Relaxed surfaces of BaAuC6 (Pmm2)

Miller indices refer to the conventional cell with roughly a = 4.9 Å, b = 4.3 Å, c = 21.2 Å. A slab's termination, or an adsorbate's site, needn't be the most stable one. Unless it was free, the lattice is the bulk crystal's, which may come from another functional.

A (001) slab (4 Au, 4 Ba and 24 C atoms), relaxed in r2SCAN+rVV10 with the first 12 atoms held:
32
Lattice="4.2856 0 0 0 4.9318 0 0 0 34.052" pbc="T T F"
Au 2.143 0 13.255
Ba 0 2.466 14.369
C 1.429 0 17.145
C 2.857 0 17.145
C 0.716 1.233 17.141
C 3.57 1.233 17.141
C 1.43 2.466 17.119
C 2.856 2.466 17.119
C 0.716 3.699 17.141
C 3.57 3.699 17.141
Ba 0 0 20.105
Au 2.143 2.466 20.144
C 1.429 0 7.875
C 2.857 0 7.875
C 0.714 1.235 7.87
C 3.571 1.235 7.87
C 1.43 2.466 7.886
C 2.856 2.466 7.886
C 0.714 3.697 7.87
C 3.571 3.697 7.87
Ba 0 0 10.678
Au 2.143 2.466 11.773
C 1.427 0 23.111
C 2.858 0 23.111
C 0.715 1.237 23.124
C 3.57 1.237 23.124
C 0.715 3.695 23.124
C 3.57 3.695 23.124
C 1.431 2.466 23.156
C 2.855 2.466 23.156
Ba 0 0 25.858
Au 2.143 2.466 26.439

A (001) slab (4 Au, 4 Ba and 24 C atoms), relaxed in r2SCAN+rVV10 with the first 12 atoms held:
32
Lattice="4.2856 0 0 0 4.9318 0 0 0 34.0126" pbc="T T F"
Ba 0 0 13.638
Au 2.143 2.466 14.752
Au 2.143 0 16.225
Ba 0 2.466 17.339
C 1.429 0 20.116
C 2.857 0 20.116
C 0.716 1.233 20.111
C 3.57 1.233 20.111
C 1.43 2.466 20.089
C 2.856 2.466 20.089
C 0.716 3.699 20.111
C 3.57 3.699 20.111
Au 2.143 2.466 7.608
Ba 0 0 8.178
C 1.427 0 10.895
C 2.858 0 10.895
C 0.716 1.238 10.9
C 3.569 1.238 10.9
C 1.431 2.466 10.912
C 2.855 2.466 10.912
C 0.716 3.694 10.9
C 3.569 3.694 10.9
Ba 0 0 23.066
Au 2.143 2.466 23.1
C 1.427 0 26.135
C 2.858 0 26.135
C 0.715 1.235 26.158
C 3.571 1.235 26.158
C 1.429 2.466 26.174
C 2.857 2.466 26.174
C 0.715 3.697 26.158
C 3.571 3.697 26.158

A (017) slab (20 Au, 20 Ba and 120 C atoms), relaxed in r2SCAN+rVV10 with the first 63 atoms held:
160
Lattice="4.9318 0 0 0 36.7434 0 0 0 28.1286" pbc="T T F"
Ba 0 5.235 11.562
Ba 0 31.492 11.579
Ba 2.466 21.182 11.846
C 1.237 9.875 11.942
C 3.694 9.875 11.942
C 1.233 25.698 12.048
C 3.699 25.698 12.048
C 1.237 36.159 11.998
C 3.695 36.159 11.998
Au 0 18.79 12.173
C 0 9.284 12.337
C 2.466 9.316 12.387
C 2.466 25.102 12.442
C 0 35.58 12.407
C 2.466 35.58 12.409
C 0 25.118 12.463
Au 2.466 3.489 12.805
Au 2.466 29.766 12.849
C 0 8.115 13.164
C 2.466 8.151 13.21
C 0 34.41 13.235
C 2.466 34.411 13.236
C 2.466 23.938 13.265
C 0 23.952 13.288
Au 2.466 14.44 13.445
C 1.237 7.545 13.589
C 3.694 7.545 13.589
C 1.237 33.831 13.645
C 3.695 33.831 13.645
C 1.233 23.367 13.696
C 3.699 23.367 13.696
Ba 0 12.047 13.773
Ba 0 1.736 14.037
Ba 0 27.993 14.054
Ba 2.466 17.683 14.32
C 1.237 6.376 14.416
C 3.694 6.376 14.416
C 1.233 22.199 14.522
C 3.699 22.199 14.522
C 1.237 32.66 14.472
C 3.695 32.66 14.472
Au 0 15.291 14.648
C 0 5.785 14.811
C 2.466 5.817 14.861
C 0 21.619 14.937
C 2.466 21.603 14.916
C 0 32.081 14.882
C 2.466 32.081 14.884
Au 2.466 26.267 15.324
Au 2.466 36.734 15.28
C 0 4.616 15.638
C 2.466 4.652 15.685
C 2.466 20.439 15.74
C 0 30.911 15.709
C 2.466 30.912 15.71
C 0 20.453 15.762
Au 2.466 10.941 15.919
C 1.237 4.046 16.064
C 3.694 4.046 16.064
C 1.237 30.332 16.119
C 3.695 30.332 16.119
C 1.233 19.868 16.17
C 3.699 19.868 16.17
Au 2.466 35.645 7.447
Au 2.466 33.172 8.291
Ba 0 18.215 8.592
C 0 15.483 8.729
Au 2.466 21.02 8.72
C 2.466 15.543 8.804
C 0 5.025 8.939
C 1.239 14.811 8.966
C 3.693 14.811 8.966
C 0 31.34 8.961
C 2.466 31.278 8.976
C 1.217 4.3 9.09
C 3.715 4.3 9.09
C 2.466 4.972 9.057
C 1.216 30.616 9.116
C 3.716 30.616 9.116
Ba 0 8.795 9.227
Au 2.466 7.024 9.277
Ba 0 34.813 9.364
C 1.24 13.466 9.544
C 3.692 13.466 9.544
Ba 2.466 24.417 9.526
C 1.233 2.924 9.553
C 3.699 2.924 9.553
Au 0 22.185 9.649
C 1.233 29.257 9.637
C 3.699 29.257 9.637
C 0 2.303 9.893
C 2.466 2.293 9.878
C 0 12.845 9.892
C 2.466 12.841 9.908
C 0 28.638 9.988
C 2.466 28.618 9.956
C 0 1.114 10.69
C 2.466 1.101 10.664
C 0 11.629 10.671
C 2.466 11.63 10.678
C 2.466 27.407 10.725
C 0 27.424 10.759
Au 2.466 17.96 10.992
C 1.237 0.544 11.112
C 3.695 0.544 11.112
C 1.237 11.039 11.086
C 3.695 11.039 11.086
C 1.234 26.841 11.171
C 3.698 26.841 11.171
Ba 0 15.604 11.479
Ba 0 8.734 16.147
Ba 0 34.767 16.438
Ba 0 24.41 16.548
Ba 2.466 14.139 16.605
C 1.236 2.927 16.956
C 3.695 2.927 16.956
C 1.232 18.709 17.013
C 3.7 18.709 17.013
C 1.233 29.182 16.959
C 3.699 29.182 16.959
Au 0 11.874 17.134
C 0 2.354 17.377
C 2.466 2.372 17.41
C 0 18.115 17.412
C 2.466 18.115 17.419
C 0 28.594 17.359
C 2.466 28.621 17.399
C 0 1.153 18.152
C 2.466 1.163 18.161
C 0 16.903 18.179
C 2.466 16.897 18.187
C 0 27.411 18.163
C 2.466 27.434 18.188
Au 2.466 7.755 18.348
Au 2.466 22.922 18.306
C 1.233 0.524 18.471
C 3.699 0.524 18.471
Ba 0 5.51 18.455
C 1.226 16.276 18.537
C 3.706 16.276 18.537
C 1.237 26.813 18.537
C 3.695 26.813 18.537
Au 2.466 33.208 18.856
C 1.217 35.899 18.93
C 3.715 35.899 18.93
C 2.466 35.217 18.951
C 1.227 14.931 19.113
C 3.705 14.931 19.113
C 1.229 25.519 19.181
C 3.703 25.519 19.181
C 0 35.187 19.151
Au 0 8.863 19.3
C 0 14.196 19.269
C 2.466 14.258 19.352
C 2.466 24.818 19.441
Au 2.466 30.684 19.444
Ba 2.466 11.525 19.497
C 0 24.873 19.459
Ba 0 22.399 20.185
Ba 0 32.792 20.568

A (111) slab (16 Au, 16 Ba and 96 C atoms), relaxed in r2SCAN+rVV10 with the first 51 atoms held:
128
Lattice="6.5337 0 0 2.8111 21.461 0 0 0 29.765" pbc="T T F"
C 6.998 5.723 12.378
C 7.934 15.004 12.697
C 3.736 21.058 12.802
C 3.258 5.643 12.902
Au 3.267 18.013 12.884
Ba 6.534 17.974 12.878
C 2.799 14.941 12.96
C 5.13 21.016 13.068
C 4.659 5.583 13.171
Au 5.128 10.958 13.444
C 5.597 14.886 13.498
Ba 1.861 12.06 13.612
C 7.938 20.935 13.603
C 0.924 5.56 13.713
Au 0.456 2.491 13.789
Ba 3.723 2.484 13.788
C 6.995 14.841 13.764
C 2.797 20.895 13.87
C 2.319 5.48 13.971
C 3.262 14.76 14.296
C 5.598 20.813 14.4
C 5.126 5.398 14.507
C 4.66 14.723 14.564
Ba 3.723 8.157 14.653
C 6.998 20.771 14.673
C 6.522 5.398 14.777
Au 6.99 9.258 14.821
C 7.457 14.616 15.094
C 3.259 20.692 15.197
C 2.787 5.258 15.301
C 2.323 14.597 15.364
C 4.658 20.65 15.469
C 4.187 5.235 15.576
C 5.123 14.516 15.894
C 7.459 20.57 16
C 6.981 5.155 16.1
Ba 3.723 17.486 16.076
Au 6.99 17.525 16.082
C 6.522 14.453 16.158
C 8.852 20.529 16.266
C 1.848 5.096 16.369
Au 2.317 10.471 16.642
C 2.786 14.398 16.696
Ba 5.584 11.572 16.81
C 5.127 20.447 16.801
C 4.646 5.073 16.911
Ba 0.912 1.997 16.986
Au 4.179 2.003 16.987
C 4.184 14.353 16.962
C 6.52 20.408 17.068
C 6.042 4.992 17.169
Ba 1.749 9.199 7.884
Ba 3.15 20.117 8.124
C 4.229 7.664 8.648
C 2.378 17.484 8.714
C 5.553 7.489 8.845
Au 6.249 19.04 8.817
C 3.646 17.301 8.886
Au 4.977 9.871 8.975
C 1.862 6.902 9.069
C 6.531 17.047 9.257
C 3.237 6.888 9.371
C 7.905 16.769 9.415
C 6.562 20.909 9.622
C 6.059 6.559 9.807
C 4.21 16.41 9.822
C 7.902 21.201 9.841
C 0.956 6.384 10.012
C 5.62 16.294 10.03
Ba 4.71 12.752 10.227
Ba 6.786 2.497 10.415
Au 7.838 11.589 10.361
C 4.197 21.351 10.371
C 8.401 15.91 10.457
Au 3.553 2.929 10.645
C 3.73 6.293 10.583
C 3.271 15.764 10.678
C 5.573 21.189 10.652
C 5.132 6.144 10.81
C 6.076 15.535 11.162
C 8.384 21.296 11.184
C 1.4 5.961 11.316
C 7.469 15.406 11.408
Ba 6.649 8.791 11.517
Au 3.344 9.929 11.502
C 3.292 21.26 11.454
C 2.796 5.945 11.588
C 3.736 15.204 11.917
C 6.066 21.138 11.999
C 5.599 5.771 12.113
C 5.126 15.163 12.181
C 7.472 21.131 12.269
C 6.993 14.243 17.493
C 2.787 20.342 17.601
C 2.33 4.81 17.694
C 8.386 14.217 17.758
Ba 7.391 7.615 17.938
C 4.187 20.311 17.865
C 3.724 4.78 17.955
Au 4.206 8.828 17.952
C 4.632 14.026 18.29
C 6.98 20.191 18.393
C 6.492 4.496 18.458
C 6.036 14.023 18.541
C 1.37 4.375 18.668
C 8.374 20.159 18.66
C 2.373 13.819 19.051
C 4.236 4.24 19.2
Au 3.989 16.946 19.159
C 4.652 20.112 19.202
C 3.738 13.599 19.291
C 5.598 3.988 19.43
C 6.051 20.014 19.463
Au 6.263 10.073 19.599
C 1.976 3.656 19.738
Ba 7.314 16.847 19.683
C 6.61 13.748 19.81
C 7.867 13.51 20.009
C 8.816 19.901 19.996
C 3.247 3.648 20.051
C 3.68 19.932 20.234
Au 1.213 1.832 20.314
Ba 2.952 11.259 20.278
Ba 4.615 1.364 20.457
C 6.595 19.674 20.797
C 7.96 19.565 21.072
C 4.291 19.616 21.449
C 5.499 19.47 21.682

A (113) slab (16 Au, 16 Ba and 96 C atoms), relaxed in r2SCAN+rVV10 with the first 49 atoms held:
128
Lattice="6.5337 0 0 1.8994 23.33 0 0 0 27.5228" pbc="T T F"
C 1.875 0.899 11.575
C 3.275 0.785 11.826
Ba 2.811 4.08 11.845
Au 6.078 4.086 11.848
Au 2.355 11.656 11.754
C 2.347 7.36 11.859
C 7.496 17.431 12.024
C 3.747 7.229 12.102
C 6.07 0.564 12.308
C 2.36 17.315 12.268
Ba 1.899 20.571 12.274
Au 5.166 20.607 12.291
C 0.936 0.449 12.558
C 6.546 7.058 12.616
C 1.407 6.91 12.842
C 5.161 17.091 12.757
C 3.736 0.228 13.047
C 6.559 16.983 13.005
C 5.13 0.114 13.291
C 4.215 6.685 13.335
C 2.823 16.734 13.485
C 5.61 6.61 13.595
C 4.222 16.642 13.739
Au 4.217 12.323 13.838
C 3.303 23.219 13.784
C 4.697 23.108 14.029
C 1.875 6.333 14.061
Ba 2.811 9.298 14.232
C 7.022 16.418 14.227
C 3.275 6.235 14.318
Ba 7.483 13.336 14.301
C 1.887 16.286 14.464
C 7.498 22.884 14.516
Au 6.078 10.31 14.696
Au 3.267 2.74 14.79
Ba 6.534 2.734 14.787
C 6.069 6.014 14.801
C 2.363 22.769 14.767
C 0.936 5.883 15.043
C 4.685 16.085 14.966
C 6.083 15.969 15.21
Ba 5.622 19.225 15.216
Au 2.355 19.261 15.233
C 5.158 22.549 15.249
C 6.558 22.434 15.5
C 3.735 5.713 15.558
C 2.35 15.745 15.699
C 5.13 5.565 15.784
C 3.748 15.637 15.946
Ba 2.149 12.026 8.122
Au 3.222 15.241 8.263
C 0.478 3.337 8.442
Ba 6.707 16.509 8.374
Ba 5.643 5.67 8.644
Au 2.514 5.152 8.661
C 0.938 9.694 8.704
Au 5.369 13.438 8.736
C 6.112 19.715 8.732
Au 2.508 20.937 8.745
C 1.746 3.244 8.75
C 4.655 2.845 8.943
C 5.141 8.764 8.91
C 2.272 9.531 8.923
C 7.411 19.617 9.041
C 6.021 2.551 9.112
Ba 5.599 22.243 9.061
C 6.524 8.733 9.223
C 3.739 19.163 9.262
C 5.123 18.963 9.455
C 2.35 2.264 9.586
C 2.811 8.509 9.733
C 3.764 2.112 9.761
C 4.239 8.267 9.873
C 7.962 18.661 9.962
C 2.842 18.492 10.139
C 6.533 1.699 10.167
C 1.397 1.567 10.397
C 7.016 8.038 10.398
C 5.614 18.18 10.586
C 1.89 7.945 10.653
Au 7.223 13.835 10.829
C 7.012 18.073 10.848
C 4.215 1.302 10.871
Ba 5.635 10.814 10.867
C 5.606 1.142 11.09
C 4.683 7.687 11.117
C 3.299 17.789 11.301
C 6.083 7.581 11.373
Ba 3.857 14.678 11.393
C 4.689 17.658 11.533
C 2.828 22.17 15.971
C 4.219 22.039 16.205
C 1.409 5.351 16.287
C 6.55 15.417 16.445
C 2.795 5.275 16.54
Au 1.412 10.997 16.695
C 1.405 15.307 16.685
C 7.034 21.757 16.668
C 1.901 21.615 16.89
C 5.606 4.989 17.013
Ba 6.471 7.967 17.161
C 4.227 15.109 17.189
C 0.474 4.893 17.273
Ba 4.582 12.051 17.344
C 4.665 21.241 17.321
Au 3.361 9.012 17.384
C 5.627 14.996 17.447
C 6.079 21.088 17.494
Au 0.131 1.308 17.586
C 3.236 4.66 17.751
C 1.85 14.735 17.923
C 4.627 4.551 17.964
C 2.409 20.798 17.968
Ba 3.428 1.644 18.124
C 3.246 14.675 18.143
C 3.775 20.508 18.141
C 6.68 20.138 18.361
C 1.023 4.269 18.497
Ba 2.726 17.754 18.51
Au 5.864 18.254 18.502
C 2.376 4.07 18.705
C 6.179 14.436 18.707
C 7.943 20.055 18.673
C 7.532 14.289 18.954
C 5.215 3.98 19.118
C 6.443 3.895 19.277
C 3.842 14.202 19.332
C 5.067 14.101 19.54

A (017) slab (20 Au, 20 Ba and 120 C atoms), relaxed in r2SCAN+rVV10 with the first 63 atoms held:
160
Lattice="4.9318 0 0 0 36.7434 0 0 0 27.8582" pbc="T T F"
Ba 0 8.734 11.248
Ba 0 34.991 11.265
C 1.237 13.374 11.627
C 3.694 13.374 11.627
C 1.237 2.915 11.683
C 3.695 2.915 11.683
C 1.233 29.197 11.733
C 3.699 29.197 11.733
Au 0 22.289 11.859
C 0 12.783 12.022
C 0 2.335 12.093
C 2.466 2.336 12.094
C 2.466 12.815 12.072
C 0 28.617 12.148
C 2.466 28.601 12.127
Au 2.466 6.988 12.491
Au 2.466 33.265 12.535
C 0 11.614 12.849
C 0 1.166 12.92
C 2.466 1.167 12.921
C 2.466 11.65 12.896
C 2.466 27.437 12.951
C 0 27.451 12.973
Au 2.466 17.939 13.13
C 1.237 0.586 13.33
C 3.695 0.586 13.33
C 1.237 11.044 13.275
C 3.694 11.044 13.275
C 1.233 26.866 13.381
C 3.699 26.866 13.381
Ba 0 15.546 13.458
Ba 0 5.235 13.722
Ba 0 31.492 13.739
Ba 2.466 21.182 14.006
C 1.237 9.875 14.102
C 3.694 9.875 14.102
C 1.233 25.698 14.208
C 3.699 25.698 14.208
C 1.237 36.159 14.158
C 3.695 36.159 14.158
Au 0 18.79 14.333
C 0 9.284 14.497
C 2.466 9.316 14.547
C 0 25.118 14.623
C 2.466 25.102 14.602
C 0 35.58 14.567
C 2.466 35.58 14.569
Au 2.466 3.489 14.965
Au 2.466 29.766 15.009
C 0 8.115 15.324
C 2.466 8.151 15.37
C 2.466 23.938 15.425
C 0 23.952 15.448
C 0 34.41 15.395
C 2.466 34.411 15.396
Au 2.466 14.44 15.605
C 1.237 7.545 15.749
C 3.694 7.545 15.749
C 1.237 33.831 15.805
C 3.695 33.831 15.805
Ba 0 12.047 15.933
C 1.233 23.367 15.856
C 3.699 23.367 15.856
Ba 0 21.708 8.267
C 0 18.981 8.421
C 2.466 19.043 8.506
Au 2.466 24.401 8.474
C 0 8.527 8.619
C 0 34.785 8.645
C 2.466 8.475 8.736
C 1.239 18.308 8.655
C 3.693 18.308 8.655
C 1.217 7.803 8.773
C 3.715 7.803 8.773
C 1.217 34.06 8.796
C 3.715 34.06 8.796
C 2.466 34.733 8.763
Au 2.466 10.53 8.942
Ba 0 12.298 8.91
Au 2.466 0.041 9.002
Ba 0 1.811 8.952
C 1.233 6.429 9.241
C 3.699 6.429 9.241
C 1.24 16.961 9.226
C 3.692 16.961 9.226
Ba 2.466 27.773 9.283
C 1.232 32.683 9.256
C 3.7 32.683 9.256
Au 0 25.543 9.424
C 0 5.809 9.585
C 2.466 5.798 9.569
C 0 16.339 9.573
C 2.466 16.336 9.589
C 2.466 32.05 9.577
C 0 32.063 9.6
C 0 4.624 10.391
C 2.466 4.601 10.35
C 0 15.125 10.354
C 2.466 15.126 10.361
C 0 30.874 10.399
C 2.466 30.858 10.367
Au 2.466 21.372 10.641
C 1.237 4.048 10.806
C 3.694 4.048 10.806
C 1.237 14.536 10.77
C 3.695 14.536 10.77
C 1.234 30.309 10.829
C 3.698 30.309 10.829
Ba 0 19.088 11.167
Ba 2.466 24.517 11.615
Ba 0 1.527 16.136
Ba 0 27.801 16.147
Ba 2.466 17.621 16.296
C 1.237 6.424 16.639
C 3.695 6.424 16.639
C 1.23 22.203 16.692
C 3.702 22.203 16.692
C 1.234 32.692 16.658
C 3.698 32.692 16.658
Au 0 15.276 16.778
C 0 5.85 17.061
C 2.466 5.871 17.096
C 0 21.606 17.089
C 2.466 21.61 17.104
C 0 32.111 17.063
C 2.466 32.128 17.096
C 0 4.652 17.842
C 0 30.911 17.836
C 2.466 4.662 17.85
C 0 20.396 17.86
C 2.466 20.39 17.87
C 2.466 30.919 17.851
Au 2.466 11.107 18.143
C 1.233 4.024 18.162
C 3.698 4.024 18.162
Ba 0 8.86 18.226
C 1.226 19.77 18.222
C 3.706 19.77 18.222
C 1.233 30.286 18.167
C 3.699 30.286 18.167
Au 2.466 36.707 18.54
C 2.466 1.975 18.645
C 1.217 2.656 18.624
C 3.714 2.656 18.624
Au 2.466 26.232 18.583
C 1.217 28.922 18.64
C 3.715 28.922 18.64
C 2.466 28.242 18.661
C 0 1.945 18.845
C 1.227 18.429 18.807
C 3.705 18.429 18.807
C 0 28.213 18.868
C 0 17.697 18.977
C 2.466 17.757 19.049
Au 0 12.246 19.068
Ba 2.466 15.017 19.17
Au 2.466 34.195 19.19
Au 2.466 23.729 19.262
Ba 0 25.85 20.313
Ba 0 36.307 20.273

A (103) slab (12 Au, 12 Ba and 72 C atoms), relaxed in r2SCAN+rVV10 with the first 32 atoms held:
96
Lattice="4.2856 0 0 0 25.8653 0 0 0 27.5286" pbc="T T F"
C 0.717 2.112 11.945
C 3.569 2.112 11.945
C 1.427 20.963 12.332
C 2.859 20.963 12.332
Au 2.143 16.369 12.53
C 0.716 9.857 12.562
C 3.57 9.857 12.562
Au 2.143 24.805 12.66
C 1.426 2.82 12.96
C 2.859 2.82 12.96
Au 2.143 6.688 13.269
C 0.716 21.656 13.358
C 3.57 21.656 13.358
C 1.429 10.558 13.576
C 2.857 10.558 13.576
Ba 0 18.693 13.916
C 0.717 3.527 13.975
C 3.569 3.527 13.975
Ba 0 14.246 14.01
C 1.429 22.325 14.389
C 2.856 22.325 14.389
C 0.716 11.267 14.584
C 3.57 11.267 14.584
Ba 0 0.355 14.679
C 1.427 4.229 14.984
C 2.859 4.229 14.984
Ba 0 8.131 15.269
Au 2.143 16.571 15.396
C 0.716 23.061 15.373
C 3.57 23.061 15.373
C 1.43 11.991 15.583
C 2.856 11.991 15.583
Au 2.143 23.225 7.859
C 0.669 24.721 8.328
C 3.617 24.721 8.328
Au 2.143 5.043 8.61
Au 2.143 13.371 8.565
C 1.485 17.877 8.557
C 2.801 17.877 8.557
C 0.668 6.613 8.939
C 3.617 6.613 8.939
C 1.424 25.685 9.06
C 2.861 25.685 9.06
C 0.713 18.765 9.351
C 3.572 18.765 9.351
C 1.427 7.601 9.629
C 2.859 7.601 9.629
Ba 0 15.786 9.642
C 0.715 0.669 9.954
C 3.571 0.669 9.954
Ba 0 11.528 10.149
C 1.43 19.54 10.309
C 2.856 19.54 10.309
C 0.712 8.448 10.534
C 3.574 8.448 10.534
Ba 0 23.278 10.751
C 1.431 1.441 10.913
C 2.855 1.441 10.913
Ba 0 5.115 11.342
C 0.713 20.269 11.306
C 3.573 20.269 11.306
C 1.432 9.207 11.514
C 2.854 9.207 11.514
Au 2.143 13.734 11.473
C 0.716 4.895 16.012
C 3.57 4.895 16.012
C 1.43 23.758 16.399
C 2.855 23.758 16.399
Au 2.143 19.204 16.459
C 0.714 12.686 16.599
C 3.572 12.686 16.599
Au 2.143 1.724 16.66
C 1.429 5.475 17.103
C 2.856 5.475 17.103
Au 2.143 9.418 17.417
C 0.716 24.459 17.433
C 3.569 24.459 17.433
C 1.428 13.421 17.586
C 2.857 13.421 17.586
Ba 0 21.42 17.793
C 0.719 5.94 18.26
C 3.567 5.94 18.26
Ba 0 17.146 18.267
C 1.433 25.23 18.404
C 2.853 25.23 18.404
C 0.712 14.182 18.556
C 3.574 14.182 18.556
Ba 0 3.03 18.78
C 0.658 0.292 19.144
C 3.628 0.292 19.144
C 1.462 6.358 19.418
C 2.824 6.358 19.418
C 1.486 15.051 19.376
C 2.8 15.051 19.376
Au 2.143 19.559 19.36
Ba 0 8.501 19.769

A (107) slab (20 Au, 20 Ba and 120 C atoms), relaxed in r2SCAN+rVV10 with the first 56 atoms held:
160
Lattice="4.2856 0 0 0 40.5209 0 0 0 28.741" pbc="T T F"
Au 2.143 3.669 12.508
C 1.43 9.455 12.513
C 2.856 9.455 12.513
C 1.429 26.856 12.456
C 2.856 26.856 12.456
Au 2.143 32.641 12.462
C 1.427 38.418 12.48
C 2.859 38.418 12.48
Ba 0 15.096 12.752
Au 2.143 17.781 13.094
Au 2.143 20.653 13.13
C 0.716 27.924 13.064
C 3.57 27.924 13.064
C 0.717 39.466 13.123
C 3.569 39.466 13.123
C 0.716 10.494 13.178
C 3.57 10.494 13.178
Ba 0 23.337 13.472
C 1.427 28.988 13.696
C 2.859 28.988 13.696
Ba 0 34.745 13.748
C 1.426 -0.001 13.77
C 2.859 -0.001 13.77
Ba 0 5.791 13.766
C 1.429 11.542 13.827
C 2.857 11.542 13.827
C 0.717 1.053 14.418
C 3.569 1.053 14.418
C 0.716 30.032 14.36
C 3.57 30.032 14.36
C 0.716 12.594 14.468
C 3.57 12.594 14.468
C 1.429 31.058 15.038
C 2.856 31.058 15.038
Au 2.143 36.842 15.045
C 1.427 2.099 15.063
C 2.859 2.099 15.063
Au 2.143 7.871 15.091
C 1.43 13.656 15.095
C 2.856 13.656 15.095
Ba 0 19.298 15.335
C 0.716 32.126 15.647
C 3.57 32.126 15.647
C 0.717 3.147 15.705
C 3.569 3.147 15.705
Au 2.143 21.982 15.677
Au 2.143 24.855 15.712
C 0.716 14.696 15.76
C 3.57 14.696 15.76
Ba 0 27.539 16.054
C 1.427 33.19 16.279
C 2.859 33.19 16.279
C 1.426 4.201 16.352
C 2.859 4.201 16.352
C 1.429 15.744 16.409
C 2.857 15.744 16.409
Au 2.143 13.882 7.891
Ba 0 16.507 8.037
C 0.665 19.35 8.167
C 3.621 19.35 8.167
C 0.68 30.829 8.518
C 3.606 30.829 8.518
C 0.68 1.848 8.573
C 3.606 1.848 8.573
C 1.431 20.494 8.562
C 2.855 20.494 8.562
C 1.422 32.025 8.78
C 2.864 32.025 8.78
C 1.422 3.041 8.851
C 2.864 3.041 8.851
Au 2.143 0.206 9.044
Au 2.143 29.184 8.982
C 0.719 21.617 9.098
C 3.567 21.617 9.098
Ba 0 26.819 9.059
Ba 0 38.382 9.08
C 0.716 33.183 9.212
C 3.57 33.183 9.212
C 0.715 4.194 9.294
C 3.57 4.194 9.294
C 1.43 22.697 9.719
C 2.855 22.697 9.719
C 1.433 34.297 9.748
C 2.853 34.297 9.748
C 1.432 5.305 9.837
C 2.854 5.305 9.837
Ba 0 11.501 10.354
C 0.714 23.752 10.368
C 3.572 23.752 10.368
C 0.713 35.34 10.401
C 3.572 35.34 10.401
C 0.715 6.356 10.472
C 3.571 6.356 10.472
Au 2.143 13.846 10.61
Au 2.143 16.638 10.568
Ba 0 19.286 11.008
C 1.43 24.786 11.071
C 2.855 24.786 11.071
C 1.431 36.352 11.122
C 2.855 36.352 11.122
C 1.429 7.387 11.154
C 2.857 7.387 11.154
Ba 0 30.451 11.337
Ba 0 1.492 11.38
C 0.714 8.427 11.824
C 3.572 8.427 11.824
C 0.718 25.811 11.785
C 3.567 25.811 11.785
C 0.715 37.369 11.831
C 3.571 37.369 11.831
Ba 0 9.867 16.557
Ba 0 38.817 16.565
C 0.712 5.215 17.048
C 3.573 5.215 17.048
C 0.712 34.21 16.983
C 3.573 34.21 16.983
C 0.713 16.762 17.091
C 3.573 16.762 17.091
Au 2.143 0.485 17.652
Au 2.143 12.024 17.699
C 1.432 35.196 17.727
C 2.854 35.196 17.727
C 1.43 6.215 17.759
C 2.855 6.215 17.759
C 1.43 17.802 17.752
C 2.856 17.802 17.752
Ba 0 23.569 18.035
Au 2.143 29.117 18.121
Au 2.143 26.235 18.261
C 0.713 18.846 18.403
C 3.572 18.846 18.403
C 0.715 36.197 18.436
C 3.571 36.197 18.436
C 0.714 7.219 18.461
C 3.572 7.219 18.461
Ba 0 31.679 18.567
C 1.429 19.924 19.002
C 2.856 19.924 19.002
Au 2.143 2.907 19.193
C 1.428 8.222 19.185
C 2.858 8.222 19.185
Au 2.143 14.446 19.232
C 1.427 37.198 19.164
C 2.858 37.198 19.164
C 0.71 21.017 19.57
C 3.575 21.017 19.57
C 0.709 9.165 19.982
C 3.576 9.165 19.982
C 1.488 22.137 19.984
C 2.797 22.137 19.984
C 0.71 38.144 19.959
C 3.576 38.144 19.959
Ba 0 0.888 20.203
Ba 0 12.422 20.24
Ba 0 27.813 20.301
Au 2.143 30.288 20.744
C 1.487 10.053 20.785
C 2.798 10.053 20.785
C 1.487 39.037 20.757
C 2.799 39.037 20.757
